Crystal record: TiNbSe (P4/nmm)

The starting structure is a guess, made by putting other elements into another crystal's structure, and relaxing or resizing it with learned potentials.

r2SCAN+D3(BJ): meta-GGA DFT (our DFT code), gave the structure
HSE06+D3(BJ): hybrid DFT (our DFT code), at the r2SCAN+D3(BJ) geometry
rVV10: plane-wave DFT (our DFT code), relaxed for itself
HSE12+SOC: hybrid DFT (our DFT code), at the r2SCAN+D3(BJ) geometry

Computing times, on virtual CPUs of a shared AMD EPYC server
Method | k-points | One run
r2SCAN+D3(BJ) (our DFT code) | 10×10×4 | 43 s on 1 CPU
r2SCAN+D3(BJ) (VASP) | 10×10×4 | not given
rVV10 (our DFT code) | 10×10×4 | 32 s on 1 CPU
MS-B86bl (VASP) | 10×10×4 | not given
r2SCAN+rVV10 (our DFT code) | 10×10×4 | 56 s on 1 CPU
HSE06+D3(BJ) (our DFT code) | 10×10×4 | 58 s on 6 CPUs
HSE12+SOC (our DFT code) | 10×10×4 | 4.1 min on 16 CPUs
PBEsol+DMFT (w2dynamics) | 10×10×4 | not given
One run is the wall time to compute the 6-atom cell from scratch, at fixed geometry with those k-points, plus any analysis of its bands, orbitals and charges, which differs between methods. DMFT's k-points and times are for primitive cells, which can have fewer atoms, and one run covers its bands and all the iterations of its loop.

HSE06+D3(BJ) tends to make a metal's bands too wide and its moments too large, so a GGA is often nearer to measurement. HSE12+SOC tends to make a metal's bands too wide and its moments too large, so a GGA is often nearer to measurement. HSE12 is a refit of the screened hybrid HSE06, with more exact exchange. The density of states is a broadened average over interpolated bands, and can be 20% or more from the value at the Fermi level itself.

The crystal is tetragonal (P4/nmm). Its primitive cell in POSCAR format:
TiNbSe
1.0
3.3449 0 0
0 3.3449 0
0 0 9.8063
Ti Se Nb
2 2 2
Direct
0.5 0 0.2506
0 0.5 0.7494
0.5 0 0.6423
0 0.5 0.3577
0.5 0 0.9231
0 0.5 0.0769

At 0 K, rVV10 finds no imaginary vibration at the zone centre.

Property | Method and value
Formation energy (eV/atom) | r2SCAN+D3(BJ) gives −0.874, rVV10 gives −0.710
Volume per atom (Å³) | r2SCAN+D3(BJ) gives 18.29, rVV10 gives 19.23
Bulk modulus (GPa) | rVV10 gives 67
Density of states at E_F (states/eV per atom) | r2SCAN+D3(BJ) gives 0.56, HSE06+D3(BJ) gives 0.43, rVV10 gives 0.65, HSE12+SOC gives 0.38
Shear modulus (GPa) | rVV10 gives 39
Highest phonon at Γ (cm⁻¹) | rVV10 gives 246

It has no band gap in r2SCAN+D3(BJ), and the states at the Fermi level are mainly Ti d and Nb d. It has none in HSE06+D3(BJ) or HSE12+SOC either. Dynamical mean-field theory (PBEsol+DMFT in w2dynamics; U = 3 eV and J = 0.48 eV on Nb d; U = 3.7 eV and J = 0.57 eV on Ti d; a static U of 3 eV on Se p) describes the paramagnet at 600 K. Such results depend on U and J, and some true Mott insulators stay metals. The paramagnet is a Fermi liquid. It has a mass enhancement of 1.1 and no large unscreened d moment.